Relaxed crystal structures

Rb2SiF6 (P63mc), relaxed in r2SCAN:
{"group": "P6_3mc", "cell": {"a": 5.842, "c": 9.512}, "sites": [["Rb", "2a", 0, 0, 0.1], ["Rb", "2b", "1/3", "2/3", 0.8789], ["Si", "2b", "1/3", "2/3", 0.2606], ["F", "6c", 0.1948, 0.8052, 0.3611], ["F", "6c", 0.4699, 0.5301, 0.1561]]}

Li2SiF6 (P21212), relaxed in r2SCAN:
{"group": "P2_12_12", "cell": {"a": 4.72, "b": 4.499, "c": 8.176}, "sites": [["Si", "2a", 0, 0, 0.7535], ["Li", "2a", 0, 0, 0.1105], ["Li", "2b", 0, 0.5, 0.4523], ["F", "4c", 0.1519, 0.209, 0.8993], ["F", "4c", 0.7118, 0.2235, 0.7449], ["F", "4c", 0.1549, 0.2103, 0.6036]]}

Li2SiF6 (R3), relaxed in r2SCAN:
{"group": "R3", "cell": {"a": 4.848, "c": 13.199}, "sites": [["Si", "3a", 0, 0, 0], ["Li", "3a", 0, 0, 0.3082], ["Li", "3a", 0, 0, 0.5091], ["F", "9b", 0.2596, 0.31, 0.0711], ["F", "9b", 0.2981, 0.0264, 0.9241]]}
